Relaxed surfaces of PtSnTe (P213)

Miller indices refer to the conventional cell with roughly a = 6.5 Å. A slab's termination, or an adsorbate's site, needn't be the most stable one. Unless it was free, the lattice is the bulk crystal's, which may come from another functional.

A (100) slab with O added as an adsorbate (1 O, 8 Pt, 8 Sn and 8 Te atoms), relaxed in r2SCAN+rVV10 with the first 16 atoms held:
25
Lattice="6.5154 0 0 0 6.5154 0 0 0 25.7081" pbc="T T F"
Te 3.855 3.927 5.903
Sn 0.485 2.57 6.181
Pt 4.729 1.568 6.862
Pt 1.566 4.807 6.916
Sn 5.613 5.665 7.445
Te 2.358 0.747 7.452
Te 5.874 2.49 9.165
Sn 2.663 4.026 9.211
Pt 1.781 1.633 9.995
Pt 5.015 4.922 9.971
Sn 4.196 0.808 10.785
Te 0.947 5.704 10.762
Sn 0.938 2.449 12.423
Te 4.205 4.069 12.446
Pt 5.039 1.625 13.214
Pt 1.757 4.851 13.237
Sn 5.932 5.758 13.971
Te 2.607 0.742 14.075
Sn 2.511 3.998 15.713
Te 5.553 2.504 15.751
Pt 4.984 4.97 16.29
Pt 1.383 1.754 16.447
Sn 3.517 0.484 17.095
O 2.042 5.249 17.34
Te 0.308 6.183 17.641

A (100) slab with O added as an adsorbate (1 O, 8 Pt, 8 Sn and 8 Te atoms), relaxed in r2SCAN+rVV10 with the first 16 atoms held:
25
Lattice="6.5154 0 0 0 6.5154 0 0 0 25.7081" pbc="T T F"
Te 3.855 3.927 5.903
Sn 0.485 2.57 6.181
Pt 4.729 1.568 6.862
Pt 1.566 4.807 6.916
Sn 5.613 5.665 7.445
Te 2.358 0.747 7.452
Te 5.874 2.49 9.165
Sn 2.663 4.026 9.211
Pt 1.781 1.633 9.995
Pt 5.015 4.922 9.971
Sn 4.196 0.808 10.785
Te 0.947 5.704 10.762
Sn 0.938 2.449 12.423
Te 4.205 4.069 12.446
Pt 5.039 1.625 13.214
Pt 1.757 4.851 13.237
Sn 5.909 5.724 14.043
Te 2.631 0.79 14.061
Sn 2.292 4.148 15.716
Te 5.485 2.568 15.79
Pt 1.386 1.688 16.165
Pt 4.794 4.966 16.347
Te 0.624 5.876 17.28
O 3.878 6.187 17.612
Sn 3.459 1.572 17.838

A (100) slab (8 Pt, 8 Sn and 8 Te atoms), relaxed in r2SCAN+rVV10 with the first 16 atoms held:
24
Lattice="6.5154 0 0 0 6.5154 0 0 0 25.7081" pbc="T T F"
Te 3.855 3.927 5.903
Sn 0.485 2.57 6.181
Pt 4.729 1.568 6.862
Pt 1.566 4.807 6.916
Sn 5.613 5.665 7.445
Te 2.358 0.747 7.452
Te 5.874 2.49 9.165
Sn 2.663 4.026 9.211
Pt 1.781 1.633 9.995
Pt 5.015 4.922 9.971
Sn 4.196 0.808 10.785
Te 0.947 5.704 10.762
Sn 0.938 2.449 12.423
Te 4.205 4.069 12.446
Pt 5.039 1.625 13.214
Pt 1.757 4.851 13.237
Te 2.612 0.778 14.042
Sn 5.917 5.745 13.999
Te 5.616 2.501 15.755
Sn 2.363 4.106 15.755
Pt 1.491 1.675 16.32
Pt 4.823 4.966 16.289
Sn 3.758 0.688 17.095
Te 0.605 5.835 17.289
